Relaxed structures from a DFT study of a Si dangling bond (backed by two Si and one Ge) near the interface of HfO2/SiO2 on Si0.75Ge0.25(001) strained to Si

They can include metastable forms and reference structures, such as a clean host or a free molecule. Learned potentials proposed many of the starting structures, and made any amorphous part.

A reaction's end (Ge22H5Hf33O130Si100, net moment 1 μB), relaxed in r2SCAN:
290
Lattice="10.8885 0 0 0 10.8885 0 1.0626 -0.3853 38.1647" pbc="T T T"
O 2.839 2.771 0.079
O 8.307 8.141 0.127
Si 4.046 3.867 0.223
Si 9.473 9.275 0.201
Si 1.591 1.754 0.328
Si 1.995 7.062 0.294
Si 4.065 9.394 0.278
Si 7.202 6.985 0.401
Si 7.5 1.807 0.487
Si 9.139 3.577 0.485
Ge 2.823 0.062 1.54
Si 0.24 8.142 1.499
Si 8.512 0.056 1.635
Si 5.673 2.778 1.607
Si 3.067 5.511 1.638
Ge 5.584 8.185 1.627
Ge 8.3 5.394 1.733
Ge 0.063 2.759 1.764
Si 4.289 1.38 2.935
Ge 1.553 4.216 2.995
Si 9.804 6.795 2.96
Si 1.515 9.527 2.968
Ge 7.015 9.618 2.966
Si 6.911 4.096 3.133
Si 4.331 6.812 3.108
Si 9.762 1.299 3.174
Ge 8.397 8.165 4.345
Si 5.607 0.046 4.369
Ge 2.927 2.741 4.355
Si 8.34 2.718 4.425
Si 0.197 5.512 4.432
Si 2.906 8.204 4.367
Si 0.253 -0.041 4.467
Si 5.646 5.477 4.512
Si 6.968 1.372 5.749
Si 1.583 1.372 5.8
Si 4.252 4.11 5.783
Si 9.729 4.101 5.776
Si 7.036 6.836 5.821
Si 1.56 6.859 5.753
Si 9.735 9.525 5.772
Si 4.28 9.553 5.764
Ge 8.347 0.007 7.132
Ge 5.604 2.721 7.141
Si 2.961 0.047 7.162
Si 0.203 2.737 7.155
Ge 2.899 5.487 7.159
Si 8.404 5.477 7.167
Si 5.65 8.199 7.161
Ge 11.063 8.152 7.168
Si 9.727 1.375 8.519
Si 1.536 4.109 8.545
Ge 6.992 4.124 8.535
Si 4.309 6.825 8.543
Ge 1.565 9.571 8.538
Si 4.286 1.374 8.584
Si 9.717 6.804 8.596
Si 7 9.54 8.558
Si 5.682 0.031 9.932
Si 11.027 0.006 9.901
Ge 8.352 2.705 9.944
Si 2.939 2.797 9.897
Si 5.624 5.471 9.939
Si 11.088 5.452 9.947
Si 8.35 8.186 9.939
Ge 2.956 8.18 9.956
Si 1.535 1.403 11.124
Si 9.692 4.119 11.283
Si 1.554 6.808 11.327
Si 6.976 6.83 11.285
Si 9.689 9.545 11.343
Si 4.364 9.569 11.293
Si 6.994 1.347 11.391
Si 4.3 4.117 11.353
Ge 2.937 0.112 12.503
Ge 11.046 2.665 12.544
Si 2.968 5.533 12.704
Ge 8.323 5.477 12.693
Si 11.083 8.181 12.678
Si 8.336 -0.017 12.788
Si 5.654 2.736 12.756
Ge 5.667 8.192 12.755
Ge 1.557 4.07 13.888
Si 1.627 9.597 13.872
Si 4.283 1.332 14.067
Si 9.761 1.323 14.066
Si 9.736 6.846 14.079
Si 6.976 4.102 14.161
Si 4.225 6.904 14.194
Ge 7.051 9.524 14.342
Si 2.636 2.499 15.234
Si 10.911 5.209 15.235
Si 0.534 0.176 15.299
Si 8.701 2.968 15.325
Si 3.238 8.763 15.344
Si 5.033 10.382 15.308
Si 5.833 5.753 15.453
Si 8.25 7.83 15.632
O 1.565 1.37 15.743
O 9.807 4.101 15.804
O 7.052 6.754 15.888
H 0.787 5.823 16.342
O 3.061 3.3 16.581
O 8.165 2.193 16.663
O 11.17 10.245 16.705
O 2.462 8.658 16.82
O 5.121 5.394 16.876
O 8.887 8.073 17.131
Si 1.261 9.365 17.677
Si 2.582 3.385 18.124
O 6.459 3.522 18.07
H 4.602 0.372 18.158
Si 7.855 2.704 18.167
O 1.059 3.983 18.227
O 10.02 5.907 18.169
Si 5.31 4.639 18.284
Si 9.778 7.497 18.368
O 11.211 8.247 18.378
H 5.109 0.051 18.595
O 9.218 3.465 18.654
O 2.656 1.91 18.751
O 3.817 4.22 18.797
Si 10.494 4.487 18.811
O 1.937 10.269 18.838
O 7.475 1.479 19.127
O 5.95 5.565 19.453
Si 2.051 0.757 19.687
O 9.003 7.739 19.802
O 11.439 1.279 20.057
O 6.681 10.057 20.159
Si 7.538 0.539 20.426
O 10.724 4.722 20.384
O 9.128 0.241 20.632
O 2.915 0.566 21.035
Si 6.387 5.176 20.967
Si 10.39 1.026 21.232
O 7.831 4.519 21.241
Si 9.197 7.984 21.397
Hf 6 8.785 21.483
O 5.282 4.146 21.596
O 6.385 6.648 21.672
O 7.064 1.215 21.806
O 3.25 5.747 21.826
O 10.365 8.947 21.76
Hf 9.717 4.455 21.994
O 4.146 8.219 22.043
O 10.03 2.409 22.077
O 9.323 6.57 22.244
O 7.857 8.559 22.23
O 2.847 3.131 22.327
O 1.548 7.686 22.316
Si 3.886 4.354 22.352
O 11.056 0.274 22.506
Si 3.012 7.174 22.533
O 5.393 10.265 22.739
Hf 3.14 1.024 22.946
O 11.292 4.806 23.31
Hf 0.694 9.224 23.293
Hf 7.582 6.625 23.498
O 2.587 9.944 23.452
Hf 6.574 0.841 23.696
O 4.896 1.945 23.744
O 1.591 1.805 23.904
O 3.839 4.588 24.011
O 6.468 4.996 23.98
Hf 10.434 1.529 24.129
O 8.858 4.853 24.114
O 8.406 1.967 24.171
O 3.345 7.196 24.209
O 5.878 7.605 24.2
Hf 1.845 3.819 24.337
Hf 4.436 9.184 24.291
O 11.461 7.816 24.826
Hf 10.428 6.021 24.898
O 10.634 10.588 24.898
O 8.73 7.441 24.951
Hf 5.037 5.912 25.144
O 6.218 10.137 25.053
O 3.713 0.324 25.223
Hf 7.5 3.594 25.174
O 10.996 3.065 25.422
O 1.378 5.469 25.631
O 6.575 1.661 25.706
Hf 4.537 2.187 25.881
O 2.714 3.001 26.064
O 5.585 4 26.091
Hf 2.155 7.305 26.174
O 3.714 8.761 26.193
O 6.697 6.261 26.483
O 3.758 6.011 26.669
O 8.599 9.757 26.684
O 9.787 5.982 26.772
Hf 6.816 -0.258 26.918
Hf 8.295 7.574 26.945
O 1.452 0.763 27.011
O 1.278 9.107 27.031
Hf 10.518 10.406 26.952
O 7.993 3.745 27.066
Hf 3.017 10.462 27.067
O 9.92 1.439 27.191
Hf 0.936 2.703 27.319
O 4.688 0.879 27.514
O 6.49 8.804 27.717
Hf 6.506 4.903 28.051
O 1.943 6.891 28.233
O 9.97 7.933 28.181
O 7.263 1.12 28.35
O 10.386 3.9 28.362
Hf 8.873 2.482 28.536
O 2.237 3.778 28.481
O 4.9 3.657 28.613
Hf 3.377 5.457 28.654
O 8.019 6.16 28.708
Hf 9.951 5.841 28.912
O 5.221 6.375 29.008
O 2.767 9.708 29.029
O 10.615 10.321 29.035
Hf 0.83 8.498 29.139
Hf 5.593 1.868 29.362
O 0.919 1.854 29.506
Hf 5.761 8.315 29.548
O 7.295 3.456 29.561
O 5.406 10.472 29.819
O 3.724 1.495 30.055
O 11.064 6.923 30.274
O 9.272 1.868 30.432
Hf 2.351 2.955 30.36
O 2.901 5.099 30.541
O 7.378 8.191 30.525
Hf 10.894 0.477 30.745
Hf 3.604 10.35 30.68
O 9.531 4.655 30.892
O 4.398 8.457 31.047
O 0.912 9.348 31.047
O 5.844 2.493 31.395
Hf 7.922 3.23 31.552
O 1.941 0.844 31.759
O 1.047 3.675 31.81
Si 10.568 4.491 32.112
Si 7.703 8.391 32.094
O 3.493 3.366 32.23
O 7.065 4.917 32.224
Hf 11.156 7.855 32.3
O 9.873 0.081 32.435
O 2.384 7.199 32.417
O 9.163 7.829 32.362
O 7.454 9.939 32.466
Hf 2.505 5.17 32.616
Si 4.825 2.588 32.67
O 7.797 1.692 32.785
O 11.225 5.8 32.781
O 6.49 7.577 32.909
O 3.205 9.824 32.858
O 4.256 1.103 33.04
Si 8.399 0.232 33.077
Si 2.742 0.463 33.147
O 4.714 5.929 33.094
Hf 4.045 7.937 33.117
O 9.743 3.573 33.208
Si 6.364 5.924 33.24
O 5.434 3.309 34.002
O 11.189 8.711 34.09
O 1.916 0.769 34.463
O 2.429 5.176 34.578
O 8.251 0.049 34.701
O 7.175 5.825 34.654
Si 9.966 3.421 34.87
O 3.406 7.589 34.974
O 11.494 2.873 35.205
O 8.774 2.493 35.41
O 9.627 4.901 35.412
O 9.249 7.457 35.393
O 3.476 2.533 35.478
Si 5.103 2.787 35.529
Si 10.748 8.126 35.519
Si 1.944 1.953 35.581
Si 8.479 6.048 35.61
Si 2.428 6.428 35.599
Si 7.792 1.225 35.709
O 6.18 1.552 35.663
O 11.809 6.96 35.879
O 5.438 3.783 36.78
O 10.808 9.201 36.768
O 1.848 1.265 37.045
O 2.836 5.855 37.068
O 7.865 5.972 37.112
O 8.115 0.761 37.213
H 5.779 9.583 37.236
H 10.701 3.628 37.332
O 4.013 7.911 37.968

A reaction's end (Ge22H5Hf33O130Si100, net moment 1 μB), relaxed in r2SCAN:
290
Lattice="10.8885 0 0 0 10.8885 0 1.0626 -0.3853 38.1647" pbc="T T T"
O 2.858 2.77 0.078
O 8.327 8.14 0.126
Si 4.062 3.869 0.219
Si 9.491 9.278 0.197
Si 1.608 1.755 0.328
Si 2.015 7.067 0.291
Si 4.087 9.397 0.277
Si 7.22 6.987 0.401
Si 7.518 1.81 0.484
Si 9.159 3.58 0.482
Ge 2.845 0.064 1.54
Si 0.261 8.148 1.496
Si 8.535 0.061 1.63
Si 5.694 2.784 1.606
Si 3.089 5.515 1.634
Ge 5.606 8.191 1.629
Ge 8.321 5.398 1.732
Ge 0.084 2.765 1.763
Si 4.314 1.383 2.935
Ge 1.577 4.221 2.992
Si 9.828 6.799 2.958
Si 1.538 9.53 2.968
Ge 7.043 9.624 2.963
Si 6.934 4.099 3.133
Si 4.354 6.814 3.107
Si 9.785 1.302 3.171
Ge 8.423 8.17 4.344
Si 5.64 0.051 4.367
Ge 2.953 2.747 4.352
Si 8.366 2.722 4.425
Si 0.224 5.518 4.431
Si 2.931 8.207 4.368
Si 0.278 -0.035 4.466
Si 5.669 5.483 4.511
Si 1.611 1.378 5.797
Si 6.997 1.378 5.754
Si 4.277 4.115 5.783
Si 9.758 4.105 5.773
Si 7.063 6.841 5.819
Si 1.587 6.861 5.756
Si 9.761 9.53 5.772
Si 4.315 9.555 5.758
Ge 8.378 0.013 7.138
Si 3.003 0.056 7.148
Ge 5.633 2.732 7.144
Si 0.234 2.744 7.155
Ge 2.926 5.489 7.165
Si 8.433 5.483 7.162
Ge 0.202 8.16 7.169
Si 5.678 8.2 7.165
Si 9.766 1.381 8.522
Ge 7.022 4.136 8.537
Ge 1.618 9.577 8.517
Si 4.314 1.384 8.585
Si 1.565 4.11 8.555
Si 4.34 6.822 8.551
Si 9.742 6.807 8.594
Si 7.025 9.546 8.559
Si 5.707 0.04 9.933
Si 11.101 0.018 9.881
Ge 8.379 2.713 9.94
Si 2.972 2.8 9.914
Si 11.114 5.459 9.949
Si 8.376 8.191 9.938
Si 5.657 5.474 9.959
Ge 2.987 8.187 9.953
Si 1.586 1.401 11.155
Si 9.716 4.126 11.281
Si 1.587 6.814 11.323
Si 6.992 6.855 11.305
Si 9.768 9.547 11.288
Si 4.388 9.577 11.294
Si 7.03 1.348 11.386
Si 4.34 4.106 11.38
Ge 11.075 2.678 12.548
Ge 2.977 0.098 12.551
Si 8.432 -0.017 12.71
Ge 8.336 5.481 12.695
Si 3.005 5.553 12.707
Si 11.109 8.182 12.672
Si 5.69 2.707 12.797
Ge 5.694 8.242 12.784
Ge 1.575 4.104 13.879
Si 1.63 9.591 13.898
Si 4.303 1.315 14.133
Si 9.772 1.336 14.051
Si 9.754 6.847 14.07
Si 6.99 4.118 14.175
Si 4.238 6.945 14.204
Ge 7.191 9.546 14.243
Si 2.626 2.519 15.229
Si 10.924 5.216 15.243
Si 0.521 0.187 15.304
Si 8.711 2.974 15.325
Si 3.164 8.718 15.427
Si 5.835 5.781 15.452
Si 8.268 7.845 15.622
O 1.525 1.412 15.72
O 9.827 4.098 15.805
O 7.048 6.796 15.867
Si 4.573 10.601 15.885
H 0.79 5.829 16.355
O 3.043 3.304 16.588
H 5.867 10.357 16.567
O 8.175 2.196 16.661
O 11.161 10.266 16.717
H 3.727 0.348 16.94
O 5.122 5.422 16.875
O 2.309 8.506 16.851
O 8.872 8.084 17.133
Si 1.203 9.352 17.707
O 6.452 3.536 18.043
Si 2.57 3.388 18.132
Si 7.845 2.713 18.16
O 1.047 3.991 18.239
O 10.01 5.924 18.175
Si 5.303 4.65 18.275
Si 9.725 7.505 18.394
O 11.122 8.309 18.471
O 9.203 3.477 18.656
O 2.647 1.919 18.775
O 3.811 4.228 18.79
Si 10.48 4.499 18.816
O 1.951 10.262 18.822
O 7.443 1.492 19.118
O 5.942 5.565 19.451
Si 2.036 0.747 19.684
O 8.918 7.717 19.814
O 11.415 1.245 20.044
O 6.634 10.066 20.142
Si 7.5 0.542 20.412
O 10.703 4.734 20.389
O 9.09 0.239 20.617
O 2.894 0.552 21.036
Si 6.369 5.176 20.967
Si 10.359 1.013 21.219
O 7.81 4.513 21.241
Si 9.156 7.978 21.402
Hf 5.974 8.787 21.471
O 5.261 4.145 21.591
O 6.365 6.647 21.674
O 10.338 8.932 21.744
O 7.033 1.214 21.797
O 3.227 5.74 21.822
Hf 9.693 4.449 21.994
O 4.127 8.212 22.045
O 10.01 2.402 22.06
O 7.824 8.566 22.237
O 2.83 3.123 22.323
Si 3.866 4.348 22.349
O 9.291 6.567 22.252
O 1.527 7.681 22.306
O 11.015 0.261 22.499
Si 2.989 7.167 22.53
O 5.365 10.263 22.734
Hf 3.124 1.014 22.944
O 11.269 4.799 23.307
Hf 0.668 9.214 23.282
O 2.559 9.936 23.449
Hf 7.554 6.621 23.504
Hf 6.554 0.835 23.689
O 4.878 1.941 23.742
O 1.567 1.795 23.89
O 3.817 4.582 24.007
O 6.445 4.988 23.979
Hf 10.413 1.52 24.121
O 8.837 4.846 24.116
O 8.386 1.962 24.161
O 3.32 7.188 24.205
O 5.852 7.596 24.209
Hf 1.823 3.81 24.331
Hf 4.414 9.176 24.286
O 11.44 7.81 24.818
Hf 10.407 6.015 24.895
O 10.615 10.583 24.895
O 8.709 7.436 24.952
O 6.199 10.13 25.047
Hf 5.014 5.902 25.145
O 3.694 0.316 25.215
Hf 7.479 3.587 25.172
O 10.979 3.054 25.417
O 1.358 5.461 25.626
O 6.558 1.653 25.701
Hf 4.519 2.179 25.877
O 2.695 2.992 26.056
O 5.564 3.991 26.091
Hf 2.133 7.298 26.168
O 3.693 8.752 26.188
O 6.681 6.25 26.481
O 3.736 6.004 26.668
O 8.582 9.752 26.682
O 9.771 5.977 26.77
Hf 6.797 -0.264 26.912
Hf 8.277 7.568 26.946
Hf 10.501 10.4 26.949
O 1.436 0.756 27.008
O 1.259 9.1 27.027
O 7.976 3.737 27.063
Hf 2.999 10.454 27.062
O 9.905 1.434 27.189
Hf 0.921 2.697 27.316
O 4.671 0.87 27.509
O 6.473 8.796 27.712
Hf 6.491 4.896 28.052
O 1.923 6.884 28.229
O 9.953 7.928 28.18
O 7.247 1.114 28.345
O 10.371 3.894 28.359
Hf 8.858 2.476 28.534
O 2.224 3.772 28.477
O 4.887 3.65 28.616
Hf 3.36 5.455 28.652
O 8.004 6.153 28.708
Hf 9.937 5.836 28.91
O 5.206 6.37 29.005
O 2.753 9.7 29.023
O 10.602 10.316 29.033
Hf 0.815 8.493 29.135
Hf 5.581 1.86 29.361
O 0.909 1.849 29.505
Hf 5.75 8.309 29.546
O 7.283 3.451 29.56
O 5.392 10.464 29.815
O 3.713 1.487 30.053
O 11.051 6.919 30.272
O 9.261 1.861 30.429
Hf 2.343 2.951 30.357
O 2.887 5.095 30.539
O 7.369 8.19 30.523
Hf 10.884 0.472 30.742
Hf 3.588 10.342 30.676
O 9.524 4.647 30.892
O 4.386 8.449 31.043
O 0.907 9.343 31.043
O 5.838 2.484 31.393
Hf 7.914 3.225 31.55
O 1.933 0.839 31.759
O 1.041 3.667 31.81
Si 10.563 4.484 32.11
Si 7.697 8.389 32.093
O 3.49 3.363 32.226
O 7.061 4.912 32.226
Hf 11.151 7.849 32.297
O 9.868 0.077 32.435
O 2.379 7.193 32.416
O 9.158 7.827 32.36
O 7.448 9.936 32.467
Hf 2.499 5.165 32.616
Si 4.82 2.582 32.669
O 7.792 1.689 32.787
O 11.22 5.794 32.778
O 6.486 7.574 32.907
O 3.199 9.819 32.855
O 4.249 1.099 33.041
Si 8.394 0.229 33.078
Si 2.736 0.458 33.146
O 4.712 5.925 33.096
Hf 4.041 7.933 33.114
O 9.741 3.568 33.209
Si 6.362 5.921 33.242
O 5.433 3.303 33.998
O 11.191 8.706 34.085
O 1.916 0.765 34.466
O 2.427 5.173 34.579
O 8.251 0.047 34.702
O 7.176 5.825 34.654
Si 9.967 3.419 34.871
O 3.404 7.589 34.971
O 11.496 2.87 35.206
O 8.776 2.491 35.412
O 9.629 4.899 35.411
O 9.252 7.457 35.392
O 3.479 2.533 35.478
Si 5.106 2.785 35.527
Si 10.751 8.124 35.517
Si 1.947 1.951 35.583
Si 8.481 6.047 35.609
Si 2.429 6.427 35.598
Si 7.795 1.223 35.711
O 6.182 1.55 35.665
O 11.81 6.957 35.881
O 5.447 3.784 36.774
O 10.818 9.203 36.762
O 1.858 1.265 37.048
O 2.846 5.859 37.068
O 7.873 5.975 37.114
O 8.122 0.761 37.215
H 5.802 9.585 37.235
H 10.722 3.636 37.331
O 4.036 7.912 37.964

A reaction's end (Ge22H5Hf33O130Si100, net moment 1 μB), relaxed in HSE06:
290
Lattice="10.8885 0 0 0 10.8885 0 1.0626 -0.3853 38.1647" pbc="T T T"
O 2.843 2.76 0.107
Si 4.046 3.855 0.237
O 8.312 8.136 0.155
Si 9.478 9.267 0.213
Si 1.597 1.742 0.342
Si 2 7.064 0.3
Si 4.068 9.393 0.291
Si 7.205 6.983 0.413
Si 7.497 1.799 0.506
Si 9.132 3.564 0.507
Si 0.245 8.137 1.51
Si 8.515 0.048 1.643
Ge 2.827 0.056 1.559
Si 5.674 2.773 1.625
Si 3.069 5.507 1.641
Ge 5.584 8.181 1.64
Ge 8.3 5.388 1.747
Ge 0.063 2.75 1.774
Si 4.294 1.375 2.95
Ge 1.554 4.214 2.998
Si 9.81 6.789 2.967
Si 1.516 9.52 2.98
Ge 7.017 9.615 2.975
Si 6.911 4.091 3.145
Si 4.332 6.802 3.117
Si 9.763 1.289 3.183
Ge 8.401 8.159 4.348
Si 5.611 0.041 4.378
Ge 2.928 2.739 4.359
Si 8.344 2.713 4.428
Si 0.199 5.507 4.437
Si 2.91 8.199 4.372
Si 5.647 5.473 4.521
Si 0.256 10.842 4.476
Si 1.586 1.369 5.804
Si 6.973 1.369 5.752
Si 4.253 4.107 5.786
Si 9.732 4.096 5.778
Si 7.04 6.832 5.825
Si 1.563 6.854 5.754
Si 4.283 9.548 5.768
Si 9.738 9.519 5.775
Ge 8.351 0.004 7.133
Ge 5.608 2.718 7.142
Si 2.966 0.044 7.161
Si 0.207 2.733 7.155
Ge 2.901 5.484 7.16
Si 8.409 5.473 7.167
Ge 11.067 8.148 7.169
Si 5.654 8.196 7.162
Si 9.733 1.372 8.518
Si 1.538 4.105 8.544
Ge 6.996 4.122 8.535
Si 4.315 6.822 8.541
Ge 1.57 9.569 8.536
Si 4.29 1.371 8.583
Si 9.72 6.798 8.596
Si 7.004 9.537 8.557
Si 5.688 0.03 9.928
Si 11.031 0.003 9.897
Ge 8.357 2.701 9.941
Si 2.945 2.795 9.892
Si 11.093 5.448 9.943
Si 5.628 5.471 9.936
Si 8.355 8.184 9.934
Ge 2.963 8.179 9.952
Si 1.543 1.4 11.115
Si 4.306 4.115 11.346
Si 9.697 4.118 11.276
Si 1.559 6.807 11.319
Si 6.979 6.832 11.278
Si 9.694 9.543 11.336
Si 4.372 9.568 11.287
Si 6.997 1.345 11.388
Ge 2.947 0.11 12.496
Ge 11.052 2.661 12.531
Si 5.657 2.735 12.749
Si 2.978 5.537 12.691
Ge 8.325 5.477 12.682
Ge 5.675 8.197 12.749
Si 11.088 8.179 12.666
Si 8.341 -0.021 12.779
Ge 1.566 4.071 13.867
Si 1.634 9.593 13.858
Si 4.291 1.329 14.061
Si 9.767 1.318 14.05
Si 6.979 4.103 14.15
Si 9.74 6.846 14.063
Si 4.235 6.906 14.181
Ge 7.057 9.525 14.34
Si 2.64 2.499 15.217
Si 10.913 5.205 15.21
Si 0.543 0.175 15.281
Si 8.706 2.963 15.303
Si 3.246 8.762 15.328
Si 5.042 10.387 15.319
Si 5.843 5.758 15.443
Si 8.26 7.827 15.621
O 1.566 1.374 15.71
O 9.807 4.099 15.764
O 7.061 6.756 15.873
H 0.781 5.81 16.325
O 8.181 2.191 16.644
O 3.052 3.295 16.568
O 11.195 10.252 16.691
O 2.48 8.659 16.806
O 5.128 5.41 16.867
O 8.905 8.067 17.115
Si 1.282 9.373 17.662
O 6.476 3.535 18.02
Si 7.87 2.719 18.14
Si 2.588 3.376 18.111
O 1.073 3.984 18.233
O 10.057 5.921 18.163
Si 5.319 4.631 18.26
Si 9.8 7.506 18.356
O 11.227 8.262 18.362
O 9.226 3.488 18.618
O 2.669 1.904 18.74
O 3.83 4.208 18.77
Si 10.507 4.495 18.805
O 1.971 10.268 18.82
O 7.48 1.518 19.119
H 5.087 8.48 19.241
O 5.946 5.54 19.446
H 5.004 7.764 19.476
Si 2.061 0.754 19.678
O 9.024 7.752 19.784
O 0.558 1.257 20.047
O 6.669 10.109 20.135
Si 7.533 0.572 20.415
O 10.708 4.715 20.378
O 9.121 0.265 20.618
O 2.923 0.572 21.023
Si 6.367 5.168 20.97
Si 10.391 1.03 21.222
O 7.809 4.521 21.252
Si 9.179 7.982 21.384
Hf 5.971 8.79 21.41
O 5.257 4.147 21.594
O 6.345 6.644 21.66
O 7.062 1.24 21.796
O 3.246 5.763 21.835
O 10.332 8.941 21.794
Hf 9.702 4.459 21.992
O 10.035 2.411 22.066
O 4.151 8.231 22.117
O 9.295 6.567 22.224
O 7.817 8.544 22.174
O 2.83 3.148 22.33
O 1.55 7.706 22.313
Si 3.87 4.363 22.358
O 11.046 0.276 22.498
Si 3.002 7.181 22.557
O 5.408 10.257 22.717
Hf 3.12 1.03 22.94
O 11.267 4.809 23.313
Hf 0.687 9.233 23.299
O 2.579 9.959 23.449
Hf 7.554 6.627 23.483
Hf 6.562 0.844 23.675
O 4.874 1.933 23.729
O 1.574 1.819 23.89
O 3.827 4.591 24.012
O 6.457 4.998 23.988
Hf 10.426 1.538 24.117
O 8.842 4.858 24.103
O 8.397 1.976 24.166
O 3.326 7.188 24.225
O 5.869 7.588 24.229
Hf 1.829 3.827 24.343
Hf 4.443 9.178 24.268
O 11.448 7.821 24.825
Hf 10.409 6.027 24.893
O 8.709 7.429 24.941
O 10.629 10.604 24.896
O 6.209 10.145 25.042
O 3.699 0.332 25.226
Hf 7.488 3.598 25.177
Hf 5.029 5.903 25.161
O 10.99 3.06 25.423
O 1.358 5.477 25.625
O 6.559 1.668 25.68
Hf 4.522 2.179 25.866
O 2.7 3.003 26.058
O 5.573 3.997 26.096
Hf 2.145 7.308 26.174
O 3.695 8.769 26.175
O 6.687 6.254 26.498
O 3.742 6.016 26.678
O 8.597 9.755 26.679
O 9.768 5.986 26.768
Hf 6.814 -0.255 26.905
Hf 8.287 7.569 26.943
O 1.446 0.763 27.017
O 1.27 9.11 27.034
Hf 10.516 10.416 26.951
O 7.973 3.74 27.073
Hf 3.01 10.46 27.064
O 9.92 1.444 27.203
Hf 0.928 2.701 27.323
O 4.682 0.887 27.506
O 6.491 8.815 27.72
Hf 6.501 4.905 28.065
O 1.933 6.892 28.233
O 9.965 7.922 28.18
O 7.249 1.126 28.337
O 10.374 3.901 28.363
Hf 8.862 2.484 28.539
O 2.23 3.775 28.485
O 4.898 3.669 28.636
Hf 3.369 5.458 28.658
O 8.015 6.162 28.713
Hf 9.946 5.846 28.908
O 5.208 6.387 29.012
O 2.764 9.706 29.03
O 10.612 10.316 29.031
Hf 0.822 8.498 29.136
Hf 5.586 1.866 29.362
O 0.912 1.856 29.522
O 7.289 3.449 29.571
Hf 5.76 8.326 29.551
O 5.394 10.475 29.812
O 3.721 1.496 30.059
O 11.053 6.925 30.273
O 9.257 1.854 30.428
Hf 2.348 2.958 30.365
O 2.885 5.092 30.542
O 7.372 8.211 30.535
Hf 10.884 0.472 30.743
Hf 3.597 10.354 30.681
O 9.536 4.631 30.918
O 0.898 9.345 31.044
O 4.405 8.471 31.056
O 5.848 2.478 31.406
Hf 7.921 3.224 31.56
O 1.939 0.832 31.763
O 1.058 3.67 31.828
Si 10.578 4.478 32.131
Si 7.709 8.397 32.1
O 3.505 3.373 32.224
O 7.068 4.906 32.247
Hf 11.156 7.849 32.301
O 9.875 0.083 32.439
O 2.393 7.198 32.422
O 9.167 7.834 32.358
O 7.462 9.939 32.488
Hf 2.511 5.172 32.62
Si 4.824 2.583 32.675
O 7.812 1.692 32.798
O 11.236 5.796 32.776
O 6.504 7.576 32.913
O 3.208 9.826 32.861
O 4.245 1.105 33.043
Si 8.409 0.234 33.09
O 4.729 5.939 33.106
Hf 4.052 7.939 33.121
Si 2.738 0.459 33.151
O 9.771 3.569 33.241
Si 6.377 5.927 33.252
O 5.424 3.294 34.013
O 11.184 8.697 34.096
O 1.916 0.77 34.468
O 2.439 5.188 34.581
O 8.264 0.051 34.713
O 7.186 5.832 34.665
Si 9.982 3.415 34.899
O 3.418 7.597 34.978
O 11.507 2.867 35.243
O 8.795 2.481 35.431
O 9.626 4.889 35.441
O 9.263 7.444 35.411
O 3.484 2.513 35.498
Si 5.108 2.771 35.539
Si 10.757 8.119 35.529
Si 1.953 1.937 35.6
Si 8.485 6.043 35.627
Si 2.443 6.437 35.601
Si 7.804 1.222 35.722
O 6.194 1.548 35.667
O 11.827 6.966 35.888
O 5.44 3.758 36.796
O 10.811 9.188 36.782
O 1.865 1.241 37.057
O 2.848 5.866 37.072
O 7.866 5.978 37.125
O 8.111 0.765 37.23
H 5.783 9.582 37.252
H 10.687 3.612 37.352
O 4.011 7.918 37.986
